Relaxed structures: Al0.25Ga0.75As0.0625Sb0.9375/GaSb on GaSb(001)

Each layer is strained to the substrate's lattice, and an alloy is one quasirandom cell.

A superlattice of the two layers (Al6As2Ga42Sb46), relaxed in r2SCAN:
96
Lattice="8.6394 0 0 0 8.6394 0 0 0 36.574" pbc="T T T"
Ga 4.323 4.319 0.739
Al 8.634 4.319 0.737
Ga 4.421 0 0.833
Al 8.523 0 0.842
Sb 2.166 0 2.267
As 6.472 0.001 2.281
Sb 2.169 4.319 2.267
Sb 6.467 4.319 2.267
Ga 6.47 2.071 3.717
Ga 6.469 6.569 3.712
Ga 2.17 2.157 3.789
Ga 2.17 6.482 3.788
Sb 4.334 2.143 5.294
Sb 8.626 2.151 5.276
Sb 4.337 6.498 5.29
Sb 8.622 6.489 5.27
Ga 4.335 4.323 6.807
Ga 8.625 4.323 6.8
Ga 4.323 8.637 6.835
Al 8.638 8.637 6.828
Sb 2.161 4.329 8.347
Sb 6.479 4.32 8.35
Sb 6.471 0 8.364
Sb 2.169 8.636 8.356
Al 2.162 2.149 9.905
Ga 6.471 2.165 9.881
Ga 2.169 6.496 9.9
Ga 6.475 6.475 9.879
Sb 4.342 2.146 11.441
Sb 8.614 2.136 11.426
Sb 4.338 6.491 11.432
Sb 8.625 6.5 11.416
Ga 4.324 4.321 12.934
Al 8.633 4.321 12.923
Ga 4.419 8.636 13.005
Al 8.525 8.635 13.014
Sb 2.165 8.638 14.443
As 6.472 8.636 14.449
Sb 2.166 4.32 14.458
Sb 6.472 4.324 14.458
Ga 6.473 2.062 15.89
Ga 6.472 6.578 15.895
Ga 2.168 2.15 15.973
Ga 2.168 6.489 15.974
Sb 4.34 2.136 17.467
Sb 8.621 2.137 17.455
Sb 4.339 6.503 17.47
Sb 8.621 6.502 17.457
Ga 0 0 19.009
Ga 4.321 0 19.02
Ga 4.346 4.319 18.972
Ga 8.616 4.319 18.965
Sb 2.158 0 20.535
Sb 6.483 0 20.539
Sb 2.159 4.319 20.483
Sb 6.483 4.319 20.528
Ga 2.159 2.171 22.044
Ga 2.16 6.468 22.044
Ga 6.481 2.162 22.059
Ga 6.481 6.477 22.059
Sb 0.004 2.164 23.582
Sb 4.317 2.164 23.58
Sb 0.004 6.475 23.582
Sb 4.317 6.475 23.58
Ga 0.003 0 25.108
Ga 4.318 0 25.107
Ga 0.001 4.32 25.114
Ga 4.319 4.32 25.113
Sb 2.16 0 26.64
Sb 6.48 0 26.641
Sb 2.16 4.32 26.641
Sb 6.48 4.32 26.641
Ga 2.16 2.161 28.168
Ga 6.48 2.163 28.173
Ga 2.16 6.478 28.168
Ga 6.48 6.476 28.173
Sb 0.004 2.164 29.702
Sb 4.316 2.164 29.699
Sb 0.004 6.475 29.702
Sb 4.316 6.475 29.699
Ga 0 0 31.223
Ga 4.319 0 31.218
Ga 0.01 4.32 31.243
Ga 4.31 4.32 31.239
Sb 2.163 0 32.747
Sb 6.476 0 32.743
Sb 2.163 4.32 32.801
Sb 6.477 4.32 32.752
Ga 2.164 2.13 34.31
Ga 6.476 2.157 34.271
Ga 2.164 6.509 34.311
Ga 6.476 6.482 34.271
Sb 4.341 2.137 35.828
Sb 8.619 2.131 35.818
Sb 4.342 6.502 35.829
Sb 8.618 6.508 35.818
